Relaxed structures from a DFT study of W in place of Ti at the 180° domain wall on (100) in tetragonal PbTiO3

They can include metastable forms and reference structures, such as a clean host or a free molecule. Learned potentials proposed many of the starting structures, and made any amorphous part.

The defect with the wall at one place (O108Pb36Ti35W, charge +2), relaxed in r2SCAN+rVV10:
180
Lattice="8.2658 0 0 0 7.8106 0 0.0004 0.0001 35.1343" pbc="T T T"
Pb 4.102 0.186 0.015
Pb 8.235 0.187 0.015
O 2.049 1.875 0.004
O 6.183 1.877 0.005
Pb 4.106 4.092 0.013
Pb 8.231 4.091 0.018
O 2.049 5.782 0.005
O 6.183 5.78 0.004
O 0.085 1.927 1.925
O 4.217 1.927 1.926
Ti 1.896 2.011 1.946
Ti 6.029 2.01 1.947
O 0.085 5.832 1.926
O 4.217 5.832 1.926
Ti 1.896 5.915 1.947
Ti 6.029 5.916 1.946
O 2.157 3.886 1.968
O 6.291 3.886 1.968
O 2.158 7.791 1.968
O 6.291 7.792 1.967
Pb 3.784 0.038 3.893
Pb 7.918 0.037 3.893
O 2.195 1.932 3.91
O 6.328 1.932 3.91
Pb 3.784 3.942 3.893
Pb 7.917 3.943 3.893
O 2.195 5.837 3.91
O 6.328 5.837 3.91
Ti 1.88 1.964 5.846
Ti 6.013 1.963 5.845
Ti 1.881 5.869 5.845
Ti 6.013 5.869 5.846
O 0.107 1.941 5.863
O 4.24 1.941 5.862
O 2.203 3.898 5.867
O 6.336 3.897 5.867
O 0.108 5.846 5.863
O 4.24 5.846 5.863
O 2.203 7.803 5.867
O 6.336 7.803 5.867
Pb 3.792 0.032 7.772
Pb 7.927 0.031 7.77
O 2.207 1.935 7.814
O 6.338 1.934 7.813
Pb 3.793 3.936 7.772
Pb 7.926 3.937 7.77
O 2.206 5.839 7.813
O 6.34 5.84 7.814
Ti 6.048 2.002 9.745
Ti 1.915 5.908 9.745
Ti 6.048 5.909 9.749
O 0.108 1.933 9.803
O 4.241 1.933 9.804
Ti 1.915 2.004 9.751
O 2.19 3.889 9.771
O 6.324 3.889 9.77
O 0.108 5.837 9.803
O 4.242 5.837 9.804
O 2.191 7.794 9.769
O 6.323 7.795 9.771
Pb 4.06 0.154 11.642
Pb 8.191 0.156 11.643
Pb 4.069 4.059 11.644
Pb 8.182 4.055 11.638
O 2.099 1.882 11.717
O 6.236 1.888 11.713
O 2.102 5.794 11.714
O 6.236 5.787 11.716
Ti 2.216 1.992 13.631
Ti 6.339 1.992 13.626
Ti 2.207 5.896 13.615
Ti 6.349 5.898 13.634
O 4.027 1.92 13.656
O 8.155 1.919 13.667
O 1.962 3.879 13.704
O 6.095 3.879 13.699
O 4.022 5.824 13.662
O 8.162 5.825 13.666
O 1.962 7.784 13.706
O 6.095 7.783 13.697
Pb 0.298 0.031 15.532
Pb 4.429 0.003 15.538
Pb 0.298 3.916 15.532
Pb 4.427 3.944 15.54
O 1.902 1.926 15.64
O 6.032 1.924 15.627
O 1.908 5.83 15.634
O 6.028 5.832 15.635
Ti 2.21 1.945 17.543
Ti 6.294 1.945 17.515
Ti 2.188 5.85 17.505
Ti 6.326 5.851 17.549
O 3.984 1.936 17.59
O 8.087 1.935 17.606
O 1.865 3.891 17.615
O 6.019 3.889 17.604
O 3.956 5.84 17.583
O 8.103 5.84 17.6
O 1.866 7.793 17.615
O 6.019 7.795 17.605
Pb 0.186 0.067 19.377
Pb 0.187 3.82 19.377
Pb 4.437 0.012 19.475
O 1.832 1.936 19.543
O 5.996 1.938 19.534
Pb 4.438 3.872 19.475
O 5.999 5.842 19.549
O 1.852 5.842 19.587
Ti 2.144 1.942 21.469
O 3.902 1.94 21.48
Ti 6.318 1.939 21.471
O 8.087 1.938 21.482
O 1.863 3.938 21.483
O 5.994 3.904 21.483
W 2.077 5.846 21.474
O 3.866 5.844 21.48
Ti 6.372 5.844 21.47
O 8.157 5.844 21.478
O 1.863 7.75 21.483
O 5.993 7.785 21.483
O 1.823 1.939 23.416
O 5.986 1.94 23.426
O 1.841 5.843 23.373
O 5.991 5.845 23.411
Pb 4.431 0.012 23.456
Pb 0.182 0.065 23.549
Pb 0.183 3.817 23.549
Pb 4.431 3.869 23.457
O 8.07 1.94 25.349
O 1.846 3.894 25.349
O 1.847 7.796 25.348
Ti 2.193 1.941 25.395
O 3.964 1.94 25.363
Ti 6.281 1.941 25.424
O 6 3.892 25.36
Ti 2.171 5.847 25.435
O 3.937 5.845 25.371
Ti 6.311 5.846 25.386
O 8.085 5.845 25.354
O 5.999 7.799 25.36
O 1.87 1.939 27.317
O 6.003 1.939 27.329
O 1.877 5.845 27.321
O 5.998 5.845 27.323
Pb 0.278 0.003 27.387
Pb 0.278 3.889 27.387
Pb 4.411 3.915 27.38
Pb 4.411 7.787 27.381
O 3.975 1.939 29.282
O 8.103 1.938 29.275
Ti 2.204 1.95 29.303
Ti 6.329 1.951 29.31
O 1.878 3.894 29.264
O 6.013 3.894 29.27
O 3.97 5.844 29.28
O 8.11 5.844 29.273
Ti 2.197 5.856 29.319
Ti 6.337 5.856 29.3
O 1.879 7.798 29.264
O 6.012 7.798 29.269
O 1.889 1.929 31.228
O 6.025 1.928 31.231
O 1.892 5.834 31.23
O 6.025 5.834 31.229
Pb 0.297 0.035 31.269
Pb 4.434 0.026 31.265
Pb 0.298 3.929 31.269
Pb 4.434 3.937 31.266
O 4.006 1.925 33.213
O 8.137 1.924 33.21
Ti 2.194 2.007 33.205
Ti 6.325 2.006 33.206
O 1.934 3.883 33.168
O 6.068 3.883 33.17
O 4.004 5.829 33.213
O 8.139 5.83 33.212
Ti 2.192 5.912 33.21
Ti 6.328 5.912 33.203
O 1.934 7.788 33.167
O 6.068 7.789 33.17

The defect with the wall at one place (O108Pb36Ti35W, charge +2), relaxed in r2SCAN+rVV10:
180
Lattice="8.2658 0 0 0 7.8106 0 0.0004 0.0001 35.1343" pbc="T T T"
O 1.972 1.884 0.005
O 6.102 1.891 0.002
O 1.97 5.798 0.003
O 6.101 5.79 0.004
O 0.046 1.923 1.945
Ti 1.857 1.991 1.921
Ti 6.002 1.992 1.916
Ti 1.866 5.895 1.905
Ti 5.991 5.897 1.925
O 4.186 1.919 1.956
O 2.113 3.88 1.991
O 6.242 3.881 1.988
O 0.052 5.824 1.951
O 4.178 5.829 1.956
O 2.11 7.785 1.994
O 6.246 7.784 1.984
Pb 3.775 0.032 3.821
Pb 7.911 0.004 3.829
Pb 3.775 3.916 3.822
Pb 7.912 3.945 3.83
O 2.172 1.928 3.929
O 6.308 1.925 3.916
O 2.165 5.83 3.923
O 6.311 5.833 3.924
Ti 1.863 1.947 5.833
Ti 6.045 1.947 5.804
Ti 1.885 5.852 5.794
Ti 6.013 5.852 5.839
O 0.089 1.937 5.879
O 4.252 1.937 5.894
O 2.208 3.891 5.904
O 6.319 3.89 5.893
O 0.116 5.842 5.872
O 4.237 5.841 5.889
O 2.208 7.794 5.902
O 6.32 7.796 5.894
Pb 3.887 0.068 7.665
Pb 3.886 3.822 7.665
Pb 7.902 0.013 7.764
O 2.241 1.937 7.831
O 6.343 1.938 7.822
Pb 7.901 3.873 7.765
O 6.34 5.842 7.838
O 2.221 5.843 7.875
O 0.171 1.94 9.768
Ti 1.93 1.943 9.758
O 4.251 1.939 9.77
Ti 6.02 1.941 9.76
O 2.211 3.939 9.771
O 6.345 3.904 9.771
O 0.207 5.845 9.769
W 1.996 5.847 9.763
O 4.181 5.846 9.767
Ti 5.966 5.847 9.759
O 2.209 7.751 9.771
O 6.345 7.785 9.771
Pb 7.908 0.013 11.746
O 2.249 1.94 11.706
O 6.352 1.94 11.714
Pb 7.907 3.869 11.745
O 2.231 5.844 11.661
O 6.348 5.845 11.699
Pb 3.891 0.066 11.84
Pb 3.89 3.819 11.838
O 4.268 1.94 13.637
O 2.225 3.895 13.637
O 6.338 3.893 13.648
O 4.254 5.846 13.643
O 2.225 7.797 13.637
O 6.338 7.8 13.648
O 0.108 1.941 13.652
Ti 1.879 1.943 13.684
Ti 6.057 1.942 13.714
O 0.135 5.846 13.66
Ti 1.901 5.848 13.724
Ti 6.028 5.847 13.676
O 2.202 1.939 15.606
O 6.335 1.94 15.617
O 2.195 5.845 15.609
O 6.339 5.845 15.611
Pb 3.794 0.004 15.678
Pb 3.794 3.891 15.677
Pb 7.927 3.917 15.67
Pb 7.927 7.788 15.671
O 0.097 1.94 17.571
O 4.234 1.939 17.565
Ti 1.867 1.951 17.592
Ti 6.009 1.951 17.601
O 2.193 3.894 17.553
O 6.325 3.894 17.559
O 0.101 5.845 17.569
O 4.227 5.845 17.562
Ti 1.874 5.856 17.61
Ti 6 5.856 17.59
O 2.192 7.799 17.554
O 6.326 7.798 17.558
O 2.182 1.93 19.517
O 6.312 1.929 19.52
O 2.179 5.833 19.519
O 6.312 5.835 19.518
Pb 3.774 0.036 19.559
Pb 7.904 0.027 19.556
Pb 3.774 3.93 19.559
Pb 7.904 3.938 19.556
O 0.066 1.926 21.502
O 4.2 1.923 21.498
Ti 1.877 2.007 21.494
Ti 6.013 2.006 21.496
O 2.139 3.884 21.457
O 6.268 3.884 21.458
O 0.067 5.829 21.502
O 4.198 5.83 21.5
Ti 1.88 5.912 21.5
Ti 6.01 5.912 21.492
O 2.136 7.789 21.455
O 6.27 7.789 21.459
Pb 4.106 0.186 23.441
Pb 8.241 0.185 23.442
O 2.021 1.875 23.427
O 6.152 1.879 23.429
Pb 4.11 4.09 23.441
Pb 8.233 4.092 23.439
O 2.02 5.784 23.428
O 6.153 5.78 23.428
O 3.987 1.927 25.349
O 8.12 1.928 25.349
O 3.987 5.833 25.349
O 8.12 5.833 25.349
Ti 2.176 2.011 25.37
Ti 6.309 2.01 25.371
O 1.914 3.887 25.39
O 6.045 3.887 25.392
Ti 2.176 5.915 25.371
Ti 6.309 5.916 25.371
O 1.912 7.792 25.391
O 6.046 7.792 25.39
Pb 0.289 0.038 27.318
Pb 4.422 0.037 27.319
O 1.878 1.932 27.334
O 6.011 1.932 27.334
Pb 0.289 3.942 27.318
Pb 4.422 3.943 27.318
O 1.878 5.838 27.334
O 6.01 5.838 27.334
O 3.966 1.942 29.286
O 8.099 1.942 29.286
Ti 2.193 1.963 29.271
Ti 6.326 1.963 29.269
O 1.87 3.898 29.29
O 6.003 3.898 29.29
O 3.966 5.847 29.286
O 8.099 5.847 29.286
Ti 2.193 5.868 29.269
Ti 6.327 5.868 29.271
O 1.871 7.803 29.291
O 6.003 7.803 29.29
Pb 0.282 0.031 31.197
Pb 4.414 0.029 31.196
O 1.867 1.936 31.238
O 6.001 1.935 31.237
Pb 0.282 3.934 31.197
Pb 4.414 3.936 31.196
O 1.868 5.839 31.237
O 6 5.841 31.237
O 3.966 1.934 33.227
O 8.099 1.933 33.227
Ti 2.16 2.002 33.176
Ti 6.294 2 33.169
O 1.883 3.89 33.195
O 6.015 3.89 33.193
O 3.966 5.838 33.226
O 8.099 5.838 33.227
Ti 2.161 5.906 33.169
Ti 6.293 5.907 33.174
O 1.883 7.795 33.191
O 6.016 7.796 33.195
Pb 0.021 0.148 35.067
Pb 4.157 0.151 35.067
Pb 4.166 4.049 35.063
Pb 0.013 4.053 35.068

The defect with the wall at one place (O108Pb36Ti35W, charge +2), relaxed in r2SCAN+rVV10:
180
Lattice="8.2658 0 0 0 7.8106 0 0.0004 0.0001 35.1343" pbc="T T T"
O 1.981 1.887 0.004
O 6.114 1.889 0.003
O 1.981 5.794 0.003
O 6.114 5.793 0.004
O 0.046 1.927 1.943
O 4.179 1.926 1.944
Ti 1.859 2.003 1.923
Ti 5.993 2.002 1.922
O 0.046 5.832 1.944
O 4.179 5.832 1.944
Ti 1.86 5.907 1.921
Ti 5.992 5.908 1.923
O 2.11 3.886 1.984
O 6.243 3.886 1.984
O 2.11 7.791 1.984
O 6.243 7.791 1.984
Pb 3.763 0.033 3.837
Pb 7.896 0.03 3.837
Pb 3.764 3.935 3.837
Pb 7.896 3.938 3.838
O 2.164 1.932 3.919
O 6.296 1.932 3.917
O 2.163 5.837 3.917
O 6.297 5.838 3.918
Ti 1.862 1.955 5.823
Ti 5.998 1.955 5.818
Ti 1.865 5.86 5.817
Ti 5.995 5.861 5.823
O 0.088 1.942 5.874
O 4.222 1.942 5.877
O 2.182 3.897 5.888
O 6.315 3.897 5.887
O 0.089 5.848 5.874
O 4.22 5.848 5.875
O 2.182 7.802 5.888
O 6.315 7.802 5.887
Pb 3.791 0.009 7.721
Pb 7.923 0.001 7.722
Pb 3.791 3.903 7.721
Pb 7.922 3.912 7.722
O 2.199 1.943 7.829
O 6.332 1.942 7.823
O 2.196 5.848 7.825
O 6.332 5.848 7.827
Ti 1.917 1.957 9.738
Ti 6.047 1.956 9.722
Ti 1.919 5.861 9.718
Ti 6.045 5.862 9.735
O 0.118 1.944 9.822
O 4.249 1.944 9.812
O 2.204 3.899 9.803
O 6.338 3.897 9.798
O 0.119 5.85 9.817
O 4.246 5.85 9.819
O 2.204 7.801 9.802
O 6.339 7.803 9.798
Pb 3.994 0.017 11.595
Pb 8.128 0.012 11.583
Pb 3.997 3.925 11.596
Pb 8.126 3.93 11.583
O 2.158 1.937 11.733
O 6.276 1.938 11.72
O 2.145 5.844 11.727
O 6.284 5.842 11.727
Ti 2.247 1.955 13.636
Ti 6.321 1.954 13.602
Ti 2.227 5.86 13.597
Ti 6.354 5.86 13.635
O 4.06 1.943 13.694
O 8.156 1.943 13.716
O 1.975 3.897 13.73
O 6.129 3.895 13.724
O 4.03 5.848 13.69
O 8.17 5.847 13.71
O 1.975 7.8 13.73
O 6.129 7.803 13.724
Pb 0.22 0.075 15.439
Pb 0.22 3.829 15.437
Pb 4.48 0.02 15.556
O 6.051 1.944 15.647
Pb 4.481 3.882 15.556
O 1.893 1.944 15.655
O 1.91 5.849 15.698
O 6.051 5.849 15.662
Ti 2.184 1.949 17.555
O 3.946 1.947 17.588
Ti 6.362 1.948 17.561
O 8.132 1.946 17.59
O 1.908 3.946 17.604
O 6.038 3.911 17.599
W 2.119 5.853 17.57
O 3.909 5.852 17.591
Ti 6.415 5.853 17.56
O 8.201 5.852 17.582
O 1.908 7.757 17.603
O 6.037 7.792 17.599
Pb 4.466 0.023 19.538
O 1.853 1.947 19.527
O 6.02 1.947 19.536
Pb 4.466 3.873 19.538
O 1.871 5.852 19.485
O 6.025 5.853 19.521
Pb 0.223 0.071 19.623
Pb 0.223 3.826 19.623
Ti 2.217 1.949 21.483
O 3.987 1.948 21.471
Ti 6.31 1.948 21.511
O 8.096 1.948 21.459
O 1.871 3.902 21.462
O 6.022 3.9 21.474
Ti 2.196 5.854 21.522
O 3.96 5.853 21.479
Ti 6.336 5.854 21.472
O 8.109 5.854 21.465
O 1.871 7.805 21.462
O 6.022 7.807 21.474
O 1.884 1.949 23.423
O 6.017 1.949 23.434
O 1.89 5.854 23.424
O 6.012 5.854 23.429
Pb 0.293 0.005 23.46
Pb 0.293 3.895 23.46
Pb 4.427 3.918 23.454
Pb 4.427 7.792 23.454
O 3.979 1.95 25.383
O 8.108 1.949 25.377
Ti 2.21 1.951 25.385
Ti 6.335 1.951 25.393
O 1.883 3.903 25.375
O 6.018 3.903 25.381
Ti 2.203 5.856 25.402
O 3.974 5.855 25.381
Ti 6.343 5.856 25.382
O 8.114 5.855 25.374
O 1.883 7.807 25.375
O 6.018 7.807 25.381
Pb 0.293 0.008 27.336
Pb 4.43 0 27.334
O 1.882 1.949 27.332
O 6.018 1.949 27.336
Pb 0.293 3.903 27.336
Pb 4.43 3.91 27.334
O 1.885 5.854 27.333
O 6.018 5.854 27.334
O 3.973 1.948 29.291
O 8.105 1.949 29.29
Ti 2.202 1.959 29.282
Ti 6.333 1.959 29.284
O 1.877 3.903 29.286
O 6.011 3.903 29.289
Ti 2.2 5.864 29.287
O 3.971 5.854 29.292
Ti 6.335 5.864 29.28
O 8.107 5.854 29.29
O 1.877 7.808 29.287
O 6.011 7.808 29.289
Pb 0.287 0.034 31.212
Pb 4.42 0.032 31.212
O 1.873 1.94 31.237
O 6.007 1.94 31.238
Pb 0.286 3.937 31.212
Pb 4.42 3.939 31.212
O 1.874 5.845 31.237
O 6.007 5.846 31.238
O 3.972 1.937 33.226
O 8.105 1.937 33.226
Ti 2.165 2.01 33.181
Ti 6.298 2.009 33.181
O 1.892 3.894 33.189
O 6.025 3.894 33.189
O 3.972 5.842 33.226
O 8.105 5.842 33.226
Ti 2.165 5.915 33.182
Ti 6.298 5.915 33.181
O 1.892 7.799 33.188
O 6.025 7.799 33.19
Pb 0.004 0.168 35.084
Pb 4.137 0.168 35.084
Pb 0.002 4.074 35.084
Pb 4.139 4.073 35.083

The defect with the wall at one place (O108Pb36Ti35W, charge +2), relaxed in r2SCAN+rVV10:
180
Lattice="8.2658 0 0 0 7.8106 0 0.0004 0.0001 35.1343" pbc="T T T"
O 1.988 1.881 0.003
O 6.121 1.882 0.003
O 1.988 5.788 0.003
O 6.122 5.786 0.003
O 0.04 1.925 1.938
O 4.173 1.924 1.938
Ti 1.853 2.004 1.927
Ti 5.986 2.004 1.926
O 0.041 5.829 1.938
O 4.172 5.83 1.938
Ti 1.854 5.909 1.925
Ti 5.985 5.909 1.927
O 2.106 3.884 1.98
O 6.239 3.884 1.98
O 2.105 7.789 1.982
O 6.238 7.789 1.98
Pb 3.747 0.033 3.853
Pb 7.88 0.03 3.853
O 2.15 1.932 3.917
O 6.282 1.931 3.916
Pb 3.747 3.935 3.852
Pb 7.88 3.939 3.853
O 2.15 5.835 3.916
O 6.282 5.836 3.917
Ti 1.838 1.954 5.826
Ti 5.975 1.955 5.822
Ti 1.841 5.86 5.82
Ti 5.971 5.86 5.826
O 0.065 1.942 5.869
O 4.2 1.942 5.873
O 2.159 3.896 5.885
O 6.292 3.897 5.884
O 0.067 5.848 5.869
O 4.197 5.847 5.872
O 2.159 7.802 5.883
O 6.292 7.802 5.883
Pb 3.764 0.008 7.738
Pb 3.763 3.9 7.738
Pb 7.893 3.911 7.74
Pb 7.893 7.808 7.74
O 2.165 1.941 7.828
O 6.299 1.942 7.823
O 6.3 5.85 7.827
O 2.161 5.851 7.825
Ti 1.86 1.952 9.732
Ti 5.995 1.953 9.719
Ti 1.872 5.858 9.714
Ti 5.982 5.858 9.731
O 0.085 1.945 9.795
O 4.22 1.945 9.788
O 2.177 3.899 9.8
O 6.312 3.9 9.792
O 0.093 5.85 9.802
O 4.209 5.85 9.786
O 2.176 7.804 9.807
O 6.312 7.803 9.797
Pb 3.779 0.026 11.641
Pb 3.781 3.904 11.632
Pb 7.932 3.942 11.609
Pb 7.93 7.804 11.613
O 2.196 1.946 11.746
O 6.312 1.945 11.731
O 2.191 5.84 11.74
O 6.317 5.843 11.739
Ti 6.069 1.974 13.607
Ti 1.91 5.889 13.612
O 0.082 1.949 13.722
O 4.243 1.947 13.746
Ti 1.896 1.976 13.663
O 2.198 3.895 13.731
O 6.297 3.893 13.725
O 0.11 5.836 13.7
Ti 6.03 5.889 13.652
O 2.181 7.795 13.706
O 6.306 7.803 13.704
O 4.229 5.842 13.756
Pb 8.106 0.101 15.511
Pb 4.135 0.168 15.524
Pb 4.119 3.894 15.455
Pb 8.098 3.961 15.485
O 2.098 1.907 15.642
O 6.225 1.901 15.629
O 6.283 5.826 15.636
O 2.025 5.83 15.69
O 3.99 1.929 17.567
O 8.173 1.931 17.575
Ti 2.194 1.988 17.552
Ti 6.374 1.988 17.566
O 1.968 3.935 17.599
O 6.117 3.898 17.585
O 3.954 5.845 17.578
O 8.242 5.848 17.58
W 2.147 5.874 17.564
Ti 6.421 5.886 17.568
O 1.969 7.752 17.604
O 6.111 7.776 17.59
Pb 4.487 0.036 19.537
O 1.887 1.939 19.523
O 6.046 1.936 19.528
Pb 4.489 3.889 19.54
O 1.912 5.835 19.481
O 6.047 5.836 19.517
Pb 0.241 0.09 19.63
Pb 0.252 3.85 19.629
O 8.119 1.941 21.449
Ti 2.241 1.949 21.482
O 4.013 1.942 21.46
Ti 6.331 1.95 21.514
O 1.897 3.897 21.459
O 6.044 3.894 21.466
O 3.987 5.846 21.471
O 8.132 5.846 21.453
Ti 2.222 5.855 21.519
Ti 6.357 5.855 21.478
O 1.898 7.799 21.456
O 6.046 7.801 21.464
O 1.905 1.942 23.418
O 6.037 1.942 23.428
O 1.911 5.849 23.419
O 6.033 5.848 23.423
Pb 0.316 0.004 23.465
Pb 0.316 3.894 23.465
Pb 4.445 3.916 23.461
Pb 4.446 7.792 23.461
Ti 2.227 1.947 25.388
O 3.996 1.944 25.377
Ti 6.352 1.947 25.397
O 8.125 1.944 25.372
O 1.901 3.898 25.369
O 6.034 3.898 25.374
O 3.992 5.85 25.375
O 8.131 5.85 25.37
Ti 2.22 5.853 25.404
Ti 6.36 5.853 25.387
O 1.901 7.802 25.369
O 6.034 7.802 25.374
Pb 0.308 0.004 27.344
O 1.897 1.944 27.328
O 6.032 1.944 27.331
Pb 0.308 3.9 27.344
Pb 4.444 3.907 27.342
O 1.899 5.849 27.329
O 6.032 5.849 27.33
Pb 4.444 7.808 27.342
O 3.984 1.944 29.287
O 8.116 1.944 29.286
Ti 2.213 1.956 29.287
Ti 6.343 1.956 29.29
O 1.888 3.899 29.282
O 6.022 3.899 29.284
O 3.982 5.849 29.288
O 8.117 5.849 29.287
Ti 2.211 5.861 29.291
Ti 6.346 5.861 29.286
O 1.888 7.804 29.282
O 6.022 7.804 29.283
Pb 0.294 0.033 31.223
Pb 4.428 0.03 31.222
O 1.881 1.936 31.234
O 6.015 1.935 31.235
Pb 0.294 3.936 31.223
Pb 4.428 3.938 31.222
O 1.882 5.84 31.234
O 6.015 5.841 31.235
O 3.977 1.932 33.224
O 8.11 1.932 33.223
Ti 2.169 2.009 33.186
Ti 6.301 2.009 33.187
O 1.899 3.889 33.184
O 6.032 3.889 33.184
O 3.977 5.837 33.224
O 8.11 5.837 33.223
Ti 2.168 5.914 33.188
Ti 6.302 5.914 33.186
O 1.899 7.795 33.183
O 6.032 7.795 33.184
Pb 4.12 0.176 35.098
Pb 8.253 0.176 35.098
Pb 4.122 4.08 35.097
Pb 8.25 4.081 35.099

The defect with the wall at one place (O108Pb36Ti35W, charge +2), relaxed in r2SCAN+rVV10:
180
Lattice="8.2658 0 0 0 7.8106 0 0.0004 0.0001 35.1343" pbc="T T T"
Pb 4.086 0.175 0.04
Pb 8.22 0.175 0.04
O 2.087 1.881 0.001
O 6.22 1.883 0.001
Pb 4.089 4.08 0.039
Pb 8.217 4.079 0.041
O 2.087 5.788 0.001
O 6.219 5.786 0.001
O 0.098 1.932 1.914
O 4.231 1.932 1.915
O 0.098 5.837 1.915
O 4.231 5.837 1.915
Ti 1.906 2.009 1.952
Ti 6.039 2.008 1.952
O 2.175 3.89 1.954
O 6.308 3.889 1.954
Ti 1.906 5.913 1.95
Ti 6.039 5.914 1.952
O 2.176 7.795 1.955
O 6.308 7.795 1.954
Pb 3.78 0.032 3.916
Pb 7.913 0.03 3.916
O 2.193 1.936 3.904
O 6.325 1.935 3.903
Pb 3.78 3.935 3.916
Pb 7.913 3.937 3.916
O 2.192 5.84 3.904
O 6.326 5.841 3.904
Ti 5.997 1.956 5.848
Ti 1.864 5.861 5.847
O 0.091 1.944 5.851
O 4.225 1.944 5.852
Ti 1.862 1.956 5.851
O 2.187 3.899 5.857
O 6.318 3.899 5.855
O 0.092 5.849 5.85
O 4.223 5.849 5.852
Ti 5.995 5.861 5.853
O 2.186 7.804 5.857
O 6.319 7.804 5.855
Pb 3.767 0.004 7.794
O 2.178 1.945 7.81
O 6.309 1.944 7.807
Pb 3.766 3.9 7.794
Pb 7.897 3.906 7.796
O 2.175 5.849 7.809
O 6.309 5.849 7.809
Pb 7.897 7.808 7.796
Ti 5.988 1.947 9.741
Ti 1.855 5.853 9.734
O 0.079 1.944 9.761
Ti 1.848 1.947 9.75
O 4.215 1.944 9.766
O 2.174 3.898 9.77
O 6.306 3.898 9.764
O 0.083 5.85 9.764
O 4.209 5.85 9.768
Ti 5.98 5.853 9.751
O 2.174 7.803 9.769
O 6.306 7.802 9.764
Pb 3.759 0.004 11.672
O 2.17 1.942 11.72
O 6.303 1.942 11.71
Pb 3.759 3.894 11.673
Pb 7.895 3.916 11.677
O 2.164 5.849 11.719
O 6.307 5.849 11.715
Pb 7.894 7.792 11.677
Ti 6.01 1.95 13.625
Ti 1.853 5.855 13.619
O 0.062 1.943 13.678
Ti 1.834 1.949 13.656
O 4.221 1.942 13.69
O 2.178 3.897 13.68
O 6.297 3.894 13.672
O 0.088 5.847 13.668
O 4.209 5.846 13.686
Ti 5.983 5.855 13.66
O 2.177 7.799 13.683
O 6.294 7.801 13.675
Pb 3.833 0.089 15.508
Pb 3.823 3.85 15.509
Pb 7.854 0.036 15.601
O 2.188 1.939 15.616
O 6.295 1.936 15.61
Pb 7.852 3.889 15.598
O 6.294 5.836 15.622
O 2.163 5.835 15.657
O 2.107 3.935 17.539
O 2.106 7.752 17.534
O 6.232 7.777 17.548
O 0.086 1.93 17.572
O 4.168 1.931 17.564
Ti 1.882 1.989 17.586
Ti 5.967 1.988 17.572
O 6.224 3.899 17.553
O 0.122 5.845 17.561
O 4.099 5.848 17.558
W 1.929 5.874 17.575
Ti 5.92 5.885 17.57
O 2.05 5.83 19.448
O 1.978 1.907 19.497
O 6.117 1.9 19.509
O 6.059 5.827 19.502
Pb 4.235 0.101 19.627
Pb 8.203 0.168 19.611
Pb 8.224 3.895 19.684
Pb 4.243 3.962 19.654
O 3.994 1.95 21.416
O 8.098 1.947 21.392
O 1.877 3.895 21.407
O 6.045 3.893 21.413
O 3.966 5.835 21.438
O 8.112 5.842 21.382
O 1.896 7.795 21.433
O 6.035 7.804 21.434
Ti 2.179 1.975 21.474
Ti 6.272 1.974 21.531
Ti 2.165 5.889 21.526
Ti 6.311 5.888 21.487
O 1.879 1.947 23.393
O 6.029 1.945 23.408
O 1.885 5.84 23.399
O 6.025 5.843 23.399
Pb 0.296 0.026 23.497
Pb 0.295 3.903 23.505
Pb 4.409 3.941 23.529
Pb 4.411 7.803 23.525
O 3.99 1.945 25.343
O 1.898 3.899 25.339
O 6.029 3.9 25.346
O 3.983 5.85 25.337
O 1.899 7.804 25.331
O 6.029 7.803 25.341
O 8.121 1.945 25.35
Ti 2.216 1.952 25.406
Ti 6.346 1.952 25.42
Ti 2.204 5.858 25.424
Ti 6.359 5.857 25.408
O 8.132 5.85 25.352
O 1.91 1.941 27.31
O 6.042 1.942 27.315
O 1.914 5.851 27.314
O 6.041 5.85 27.312
Pb 0.311 0.008 27.4
Pb 0.312 3.9 27.4
Pb 4.448 3.911 27.398
Pb 4.448 7.808 27.398
O 4.01 1.942 29.269
O 8.141 1.942 29.265
Ti 2.237 1.954 29.312
Ti 6.366 1.954 29.316
O 1.916 3.896 29.253
O 6.049 3.897 29.254
O 4.008 5.847 29.27
O 8.143 5.848 29.266
Ti 2.234 5.86 29.318
Ti 6.37 5.86 29.312
O 1.916 7.802 29.256
O 6.049 7.802 29.256
O 1.925 1.932 31.221
O 6.059 1.931 31.223
O 1.925 5.835 31.223
O 6.059 5.836 31.222
Pb 0.328 0.033 31.286
Pb 4.461 0.03 31.285
Pb 0.328 3.935 31.286
Pb 4.461 3.939 31.285
O 4.035 1.925 33.2
O 8.167 1.925 33.2
Ti 2.222 2.004 33.211
Ti 6.354 2.004 33.212
O 1.969 3.884 33.158
O 6.102 3.884 33.158
O 4.034 5.83 33.2
O 8.168 5.83 33.201
Ti 2.221 5.909 33.213
Ti 6.356 5.909 33.211
O 1.97 7.79 33.157
O 6.102 7.79 33.158
